Relaxed crystal structures

PdZrCl6 (C2/c), relaxed in r2SCAN+rVV10:
{"group": "C2/c", "cell": {"a": 6.124, "b": 11.784, "c": 12.145, "beta": 103.54}, "sites": [["Zr", "4e", 0, 0.1612, 0.25], ["Pd", "4a", 0, 0, 0], ["Cl", "8f", 0.2385, 0.1311, 0.1103], ["Cl", "8f", 0.7776, -0.0023, 0.1301], ["Cl", "8f", 0.2566, 0.2931, 0.3527]]}

PdZrCl6 (C2/m), relaxed in r2SCAN+rVV10:
{"group": "C2/m", "cell": {"a": 6.511, "b": 10.455, "c": 6.929, "beta": 121.16}, "sites": [["Zr", "2a", 0, 0, 0], ["Pd", "2c", 0, 0, 0.5], ["Cl", "8j", -0.0083, 0.1626, 0.2651], ["Cl", "4i", 0.4294, 0, 0.2166]]}

CoZrCl7 (C2/m), relaxed in r2SCAN+rVV10:
{"group": "C2/m", "cell": {"a": 6.021, "b": 24.85, "c": 6.165, "beta": 107.64}, "sites": [["Co", "4g", 0, 0.0661, 0], ["Zr", "4g", 0, 0.3524, 0], ["Cl", "4i", 0.2067, 0, 0.2141], ["Cl", "8j", 0.7606, 0.069, 0.2188], ["Cl", "8j", 0.2268, 0.129, 0.2296], ["Cl", "8j", 0.7131, 0.2087, 0.2705]]}

ZrO2SCl4 (P-1), relaxed in r2SCAN+rVV10:
{"group": "P-1", "cell": {"a": 6.223, "b": 9.605, "c": 9.151, "alpha": 111.97, "beta": 50, "gamma": 93.09}, "sites": [["Zr", "2i", 0.0366, 0.2181, 0.0272], ["Cl", "2i", 0.3471, 0.9399, 0.8725], ["Cl", "2i", 0.4381, 0.3103, -0.04], ["Cl", "2i", 0.6834, 0.4517, 0.2361], ["Cl", "2i", 0.1796, 0.1504, 0.6954], ["O", "2i", -0.0769, 0.2237, 0.3223], ["S", "2i", -0.0439, 0.238, 0.4718], ["O", "2i", 0.0325, 0.3742, 0.5406]]}

ZrSCl6 (P-1), relaxed in r2SCAN+rVV10:
{"group": "P-1", "cell": {"a": 6.288, "b": 9.193, "c": 9.428, "alpha": 101.16, "beta": 59.73, "gamma": 82.3}, "sites": [["Zr", "2i", -0.0054, 0.226, 0.0472], ["Cl", "2i", 0.3118, 0.9515, 0.8931], ["Cl", "2i", 0.3374, 0.3231, 0.0127], ["Cl", "2i", 0.65, 0.4321, 0.2704], ["Cl", "2i", 0.0106, 0.2434, 0.7973], ["S", "2i", 0.0052, 0.1329, 0.3305], ["Cl", "2i", 0.0717, 0.3187, 0.4365], ["Cl", "2i", 0.6379, 0.152, 0.5084]]}

ZrSCl6 (P-1), relaxed in r2SCAN+rVV10:
{"group": "P-1", "cell": {"a": 6.105, "b": 12.335, "c": 6.173, "alpha": 95.04, "beta": 105.42, "gamma": 95.47}, "sites": [["Zr", "2i", 0.0236, 0.1022, 0.2738], ["Cl", "2i", 0.3203, 0.2257, 0.5137], ["Cl", "2i", 0.7872, 0.2204, 0.0833], ["Cl", "2i", 0.7528, 0.9335, 0.0044], ["Cl", "2i", 0.2162, 0.9354, 0.465], ["S", "2i", 0.1787, 0.4689, 0.7984], ["Cl", "2i", 0.309, 0.3848, 0.0613], ["Cl", "2i", 0.8686, 0.3822, 0.6455]]}

CsZrSCl7 (P1), relaxed in r2SCAN+rVV10:
{"group": "P1", "cell": {"a": 8.962, "b": 7.013, "c": 7.642, "alpha": 56.48, "beta": 50.99, "gamma": 81.19}, "sites": [["Zr", "1a", 0, 0, 0], ["Cs", "1a", 0.3191, 0.7873, 0.3956], ["Cl", "1a", 0.1679, 0.2257, 0.0288], ["Cl", "1a", 0.781, 0.2443, 0.0083], ["Cl", "1a", 0.0729, 0.6464, 0.2429], ["Cl", "1a", 0.8243, 0.7425, 0.0243], ["Cl", "1a", 0.2844, 0.2148, 0.5111], ["S", "1a", 0.7693, 0.8335, 0.5575], ["Cl", "1a", 0.6453, 1.078, 0.6242], ["Cl", "1a", 0.5276, 0.5808, 0.7612]]}

ZrOSCl6 (P-1), relaxed in r2SCAN+rVV10:
{"group": "P-1", "cell": {"a": 6.268, "b": 9.299, "c": 10.341, "alpha": 112.79, "beta": 58.86, "gamma": 89.08}, "sites": [["Zr", "2i", -0.0142, 0.2395, 0.0776], ["Cl", "2i", 0.3189, 0.9522, 0.8998], ["Cl", "2i", 0.3265, 0.3539, 0.0543], ["Cl", "2i", 0.6295, 0.4706, 0.2847], ["Cl", "2i", 0.0279, 0.2203, 0.8301], ["O", "2i", -0.0585, 0.2047, 0.2932], ["S", "2i", 0.0261, 0.1335, 0.3695], ["Cl", "2i", 0.1152, 0.3136, 0.507], ["Cl", "2i", 0.6878, 0.1303, 0.5665]]}
